Relaxed surfaces of GdAgTi2O6 (Pmn21)

Miller indices refer to the conventional cell with roughly a = 7.7 Å, b = 5.5 Å, c = 5.4 Å. A slab's termination, or an adsorbate's site, needn't be the most stable one. Unless it was free, the lattice is the bulk crystal's, which may come from another functional.

A (010) slab (4 Ag, 4 Gd, 24 O and 8 Ti atoms, net moment 28 μB), relaxed in r2SCAN:
40
Lattice="5.3637 0 0 0 7.651 0 0 0 25.8676" pbc="T T F"
O 3.646 2.184 7.832
O 3.646 5.467 7.832
Ag 2.607 0 8.433
O 0.452 3.826 8.486
O 5.334 0 8.71
Ti 5.111 1.96 8.749
Ti 5.111 5.691 8.749
Gd 2.577 3.826 9.099
O 1.646 1.683 9.993
O 1.646 5.968 9.993
O 4.339 2.107 10.383
O 4.339 5.544 10.383
Gd 0.112 0 11.138
O 2.458 3.826 11.411
Ti 2.62 1.882 11.598
Ti 2.62 5.769 11.598
O 3.239 0 11.653
Ag 0.009 3.826 11.714
O 1.115 1.525 12.63
O 1.115 6.126 12.63
O 3.797 2.301 13.238
O 3.797 5.35 13.238
Ag 2.691 0 14.153
O 0.557 3.826 14.214
Ti 5.302 1.944 14.27
Ti 5.302 5.707 14.27
O 5.139 0 14.456
Gd 2.794 3.826 14.73
O 1.657 1.718 15.485
O 1.657 5.933 15.485
O 4.328 2.142 15.874
O 4.328 5.509 15.874
Gd 5.259 0 16.768
Ti 2.429 1.866 17.119
Ti 2.429 5.785 17.119
O 2.652 3.826 17.157
O 3.134 0 17.381
Ag 5.289 3.826 17.434
O 0.964 1.642 18.036
O 0.964 6.009 18.036

A (210) slab (8 Ag, 8 Gd, 48 O and 16 Ti atoms, net moment 56 μB), relaxed in r2SCAN:
80
Lattice="5.3637 0 0 0 13.4724 0 0 0 28.1415" pbc="T T F"
O 2.789 10.244 7.623
O 3.224 3.358 7.664
Ag 2.661 8.092 8.268
O 0.625 0.924 8.476
O 1.353 5.771 8.614
O 5.003 7.977 8.721
Gd 2.74 1.47 8.772
Ti 2.74 4.569 8.829
Ti 2.66 11.349 8.901
O 3.718 12.898 8.916
O 0.871 11.708 9.346
O 4.009 5.51 9.785
Ti 0.246 6.697 9.782
Ti 0.075 13.439 9.843
Ag 5.29 3.431 10.033
O 2.224 3.334 10.089
Gd 0.028 9.681 10.108
O 3.217 10.309 10.357
O 1.553 7.854 10.583
O 4.174 1.454 10.692
O 1.488 0.784 10.962
O 4.168 7.92 11.295
O 0.639 5.495 11.629
Ag 2.711 12.398 11.696
Ti 2.801 2.336 11.825
O 5.023 12.38 11.756
Gd 2.9 5.985 11.909
Ti 2.776 9.035 11.919
O 1.061 10.053 12.113
O 3.806 3.834 12.305
O 1.113 2.925 12.601
Gd 0.133 0.835 12.974
Ti 0.198 4.502 13.139
O 3.762 10.135 13.061
Ti 0.064 11.241 13.174
O 3.22 1.242 13.26
O 2.375 7.791 13.27
Ag 0.076 7.901 13.324
O 1.484 12.375 13.752
O 4.234 5.945 13.946
O 1.552 5.354 14.196
O 4.166 12.397 14.39
Ag 2.758 3.399 14.818
O 5.056 3.509 14.872
O 0.538 10.057 14.881
Ti 2.746 0.059 14.968
Ti 2.88 6.798 15.002
O 1.081 1.165 15.08
Gd 2.814 10.465 15.168
O 3.795 8.375 15.541
O 1.124 7.466 15.836
O 3.743 1.247 16.028
Ti 0.094 2.265 16.222
Gd 0.218 5.315 16.233
Ti 0.119 8.964 16.316
Ag 0.029 12.374 16.445
O 2.341 12.392 16.386
O 3.32 5.805 16.513
O 1.486 3.38 16.847
O 4.17 10.516 17.179
O 1.492 9.845 17.45
O 4.235 3.446 17.559
O 0.535 0.991 17.785
Gd 2.71 1.619 18.034
Ag 2.608 7.869 18.108
O 4.906 7.966 18.053
Ti 2.757 11.333 18.299
Ti 2.928 4.603 18.36
O 1.327 5.79 18.356
O 3.553 13.064 18.795
O 1.036 11.874 19.225
Ti 5.342 13.423 19.24
Ti 0.058 6.731 19.312
O 2.321 3.323 19.421
Gd 0.058 9.83 19.37
O 4.035 5.529 19.527
O 3.307 10.376 19.666
Ag 5.343 3.208 19.873
O 0.107 1.056 20.518
O 0.542 7.942 20.477

A (110) slab (6 Ag, 6 Gd, 36 O and 12 Ti atoms, net moment 42 μB), relaxed in r2SCAN:
60
Lattice="5.3637 0 0 0 9.4488 0 0 0 29.057" pbc="T T F"
O 0.592 1.757 7.672
O 3.071 4.605 7.723
O 3.596 0.443 7.97
Gd 2.537 2.424 8.196
Ti 5.076 0.808 8.904
Ti 2.691 5.407 9.224
Ag 2.447 8.542 9.315
O 1.265 6.58 9.508
O 4.213 2.039 10.025
Ag 5.261 4.069 10.021
O 2.188 3.88 10.082
O 5.087 8.733 10.127
O 1.584 1.274 10.202
O 3.967 6.061 10.413
Ti 0.205 7.126 10.981
Ti 2.689 2.329 11.349
Gd 0.18 0.575 12.042
O 1.563 8.008 11.965
O 0.61 5.466 12.168
O 3.842 3.67 12.296
O 3.289 0.894 12.397
O 1.142 2.693 12.376
O 4.241 7.801 12.539
Gd 2.862 5.76 12.589
Ti 0.084 4.012 13.305
Ti 2.861 8.709 13.503
O 1.184 0.209 14.107
O 2.433 7.106 14.421
Ag 2.779 2.416 14.52
O 1.595 4.51 14.547
O 4.276 5.095 14.51
Ag 0.097 7.188 14.537
O 5.115 2.499 14.636
O 3.866 9.396 14.95
Ti 0.179 0.896 15.554
Ti 2.766 5.593 15.752
O 1.559 1.804 16.518
Gd 0.18 3.844 16.468
O 3.824 6.912 16.681
O 0.607 8.711 16.66
O 1.16 5.935 16.761
O 3.292 4.139 16.889
Gd 2.861 9.029 17.015
O 4.245 1.597 17.092
Ti 0.007 7.276 17.708
Ti 2.887 2.478 18.076
O 1.285 3.543 18.644
O 2.406 0.871 18.93
O 4.265 8.331 18.855
Ag 2.579 5.535 19.036
O 4.87 5.725 18.975
O 1.531 7.566 19.032
O 3.947 3.024 19.549
Ag 5.129 1.062 19.742
Ti 0.009 4.197 19.833
Ti 2.394 8.797 20.153
Gd 5.218 7.181 20.861
O 0.914 9.162 21.087
O 0.389 4.999 21.334
O 3.274 7.848 21.385

A (211) slab (8 Ag, 8 Gd, 48 O and 16 Ti atoms, net moment 56 μB), relaxed in r2SCAN with the first 31 atoms held:
80
Lattice="7.7144 0 0 -0.2557 10.8621 0 0 0 26.1968" pbc="T T F"
Gd 4.39 2.206 11.433
O 4.528 10.757 11.543
Ag 0.839 2.068 11.57
Ti 2.584 4.767 11.564
Ag 0.763 7.463 11.606
O 0.738 9.868 11.575
Ti 6.314 10.22 11.587
Ti 6.609 4.674 11.701
Ti 2.624 10.082 11.679
Gd 4.826 7.251 11.816
O 4.723 4.776 11.916
O 2.568 3.268 12.735
O 6.771 6.342 12.718
O 3.095 8.581 12.68
O 7.031 0.82 12.809
O 2.31 5.936 13.121
O 6.297 9.038 13.076
O 2.623 0.378 13.247
O 7.08 3.661 13.195
O 4.783 2.078 13.743
Gd 0.405 10.332 14.148
Ti 6.569 2.03 14.279
Ag 4.748 4.727 14.321
O 4.723 7.132 14.29
Ti 2.584 7.484 14.302
O 0.798 8.02 14.258
Ag 4.568 10.193 14.285
Ti 2.88 1.937 14.417
Ti 6.609 7.346 14.394
Gd 1.096 4.514 14.532
O 0.994 2.04 14.631
O 6.907 9.144 7.725
O 2.079 0.688 7.826
O 2.581 5.833 7.913
O 4.366 7.996 8.124
O 0.228 2.886 8.273
Ag 4.393 10.307 8.454
O 4.725 1.795 8.644
Ag 4.529 4.788 8.597
Ti 6.123 7.87 8.632
Gd 0.68 5.093 8.703
O 6.377 5.979 8.768
Ti 2.818 1.882 8.852
Ti 2.789 7.315 8.967
O 0.943 7.554 9.006
Ti 6.6 2.038 9.063
Gd 0.815 9.926 9.079
O 7.095 0.488 9.851
O 2.927 3.6 9.93
O 2.809 9.201 9.936
O 2.629 1.001 10.409
O 6.07 8.588 10.373
O 6.281 3.123 10.498
O 3.177 6.382 10.515
O 0.716 4.882 10.953
O 6.981 5.815 15.286
O 6.579 0.445 15.356
O 3.027 3.637 15.359
O 3.11 8.983 15.396
O 6.274 3.118 15.739
O 2.536 6.384 15.736
O 3.348 0.998 15.905
O 6.369 8.539 15.891
O 0.852 10.18 16.46
Ti 2.676 9.984 16.83
O 0.972 4.566 16.941
Gd 4.553 7.469 16.888
Ti 6.543 10.299 16.918
Ti 2.871 4.416 17.033
O 4.543 5.245 17.09
Ti 6.72 4.948 17.242
O 4.727 10.24 17.35
Gd 5.238 2.039 17.452
Ag 0.814 7.514 17.739
Ag 1.201 1.972 17.942
O 6.588 6.603 17.945
O 2.739 8.562 17.94
O 7.11 0.79 18.047
O 3.174 2.98 18.043
O 6.358 3.666 18.39
